Relaxed surfaces of Al11Ir7Os3 (Cmmm)

Miller indices refer to the conventional cell with roughly a = 62.1 Å, b = 4.3 Å, c = 4.3 Å. A slab's termination, or an adsorbate's site, needn't be the most stable one. Unless it was free, the lattice is the bulk crystal's, which may come from another functional.

A (100) slab with O added as an adsorbate (Al44Ir28OOs12), relaxed in r2SCAN with the first 44 atoms held:
85
Lattice="4.2625 4.2622 0 -4.2625 4.2622 0 0 0 43.8902" pbc="T T F"
Al 0 0 6.002
Al -2.131 2.131 6.002
Al 2.131 2.131 6.002
Al 0 4.262 6.002
Os 0 2.131 7.252
Os -2.131 4.262 7.253
Os 2.131 4.262 7.253
Os 0 6.393 7.252
Al 0 0 8.754
Al -2.131 2.131 8.754
Al 2.131 2.131 8.754
Al 0 4.262 8.754
Ir 0 2.131 10.285
Ir -2.131 4.262 10.286
Ir 2.131 4.262 10.286
Ir 0 6.393 10.285
Al 0 0 11.765
Al -2.131 2.131 11.765
Al 2.131 2.131 11.765
Al 0 4.262 11.765
Ir 0 2.131 13.253
Ir -2.131 4.262 13.256
Ir 2.131 4.262 13.256
Ir 0 6.393 13.253
Al 0 0 14.778
Al -2.131 2.131 14.778
Al 2.131 2.131 14.778
Al 0 4.262 14.778
Os 0 2.131 16.234
Ir -2.131 4.262 16.236
Ir 2.131 4.262 16.236
Os 0 6.393 16.234
Al 0 0 17.686
Al -2.131 2.131 17.686
Al 2.131 2.131 17.686
Al 0 4.262 17.686
Ir 0 2.131 19.215
Ir -2.131 4.262 19.214
Ir 2.131 4.262 19.214
Ir 0 6.393 19.215
Al 0 0 20.695
Al -2.131 2.131 20.695
Al 2.131 2.131 20.695
Al 0 4.262 20.695
Ir 0 2.131 22.176
Ir -2.131 4.262 22.176
Ir 2.131 4.262 22.176
Ir 0 6.393 22.174
Al 0.001 0 23.708
Al -2.131 2.132 23.708
Al -0.001 4.263 23.708
Al -2.131 6.392 23.708
Os 0 2.132 25.156
Ir -2.131 4.262 25.152
Ir 2.131 4.262 25.153
Os 0 6.394 25.152
Al 0 0 26.607
Al -2.132 2.131 26.607
Al 0 4.264 26.606
Al -2.129 6.393 26.606
Ir 0.001 2.132 28.135
Ir -2.131 4.263 28.12
Ir 2.131 4.262 28.131
Ir 0.001 6.394 28.124
Al -2.137 2.137 29.624
Al -4.256 4.257 29.624
Al -0.009 4.272 29.626
Al -2.121 6.384 29.626
Ir 0.003 2.134 31.098
Ir -2.133 4.26 31.075
Ir 2.13 4.26 31.095
Ir 0.003 6.396 31.078
Al -0.047 0.046 32.645
Al -2.085 2.084 32.645
Al 2.112 2.154 32.656
Al 0.023 4.243 32.656
Os -2.14 4.253 33.996
Os 0.01 6.403 34.002
Os 0.043 2.174 34.241
Os 2.091 4.221 34.24
Al -2.145 2.148 35.358
Al -4.246 4.249 35.358
Al -0.129 4.39 35.616
Al -2.004 6.264 35.616
O -1.063 5.33 36.792

A (100) slab with O added as an adsorbate (Al44Ir28OOs12), relaxed in r2SCAN with the first 44 atoms held:
85
Lattice="4.2625 4.2622 0 -4.2625 4.2622 0 0 0 43.8902" pbc="T T F"
Al 0 0 6.002
Al -2.131 2.131 6.002
Al 2.131 2.131 6.002
Al 0 4.262 6.002
Os 0 2.131 7.252
Os -2.131 4.262 7.253
Os 2.131 4.262 7.253
Os 0 6.393 7.252
Al 0 0 8.754
Al -2.131 2.131 8.754
Al 2.131 2.131 8.754
Al 0 4.262 8.754
Ir 0 2.131 10.285
Ir -2.131 4.262 10.286
Ir 2.131 4.262 10.286
Ir 0 6.393 10.285
Al 0 0 11.765
Al -2.131 2.131 11.765
Al 2.131 2.131 11.765
Al 0 4.262 11.765
Ir 0 2.131 13.253
Ir -2.131 4.262 13.256
Ir 2.131 4.262 13.256
Ir 0 6.393 13.253
Al 0 0 14.778
Al -2.131 2.131 14.778
Al 2.131 2.131 14.778
Al 0 4.262 14.778
Os 0 2.131 16.234
Ir -2.131 4.262 16.236
Ir 2.131 4.262 16.236
Os 0 6.393 16.234
Al 0 0 17.686
Al -2.131 2.131 17.686
Al 2.131 2.131 17.686
Al 0 4.262 17.686
Ir 0 2.131 19.215
Ir -2.131 4.262 19.214
Ir 2.131 4.262 19.214
Ir 0 6.393 19.215
Al 0 0 20.695
Al -2.131 2.131 20.695
Al 2.131 2.131 20.695
Al 0 4.262 20.695
Ir 0 2.131 22.174
Ir -2.131 4.262 22.174
Ir 2.131 4.262 22.174
Ir 0 6.393 22.174
Al -2.131 2.133 23.709
Al -4.261 4.262 23.709
Al -0.002 4.262 23.709
Al -2.131 6.391 23.709
Os 0 2.131 25.155
Ir -2.131 4.262 25.152
Ir 2.131 4.262 25.152
Os 0 6.393 25.155
Al -2.131 2.132 26.608
Al -4.261 4.262 26.608
Al -0.001 4.262 26.608
Al -2.131 6.392 26.607
Ir 0 2.131 28.137
Ir -2.131 4.262 28.122
Ir 2.131 4.262 28.133
Ir 0 6.393 28.137
Al -2.131 2.144 29.624
Al -4.249 4.262 29.625
Al -0.014 4.262 29.625
Al -2.131 6.378 29.625
Ir 0.001 2.131 31.107
Ir -2.131 4.257 31.083
Ir 2.131 4.262 31.092
Ir -0.001 6.393 31.107
Al 2.131 2.181 32.641
Al 0.056 4.269 32.648
Al 4.207 4.269 32.648
Al 2.131 6.344 32.641
Os -2.131 4.278 33.925
Os -0.005 2.144 34.17
Os 2.131 4.236 34.214
Os 0.005 6.406 34.17
Al 2.131 6.389 35.384
Al -4.127 4.283 35.454
Al -0.136 4.283 35.454
Al -2.131 6.317 35.478
O -2.131 4.606 36.23
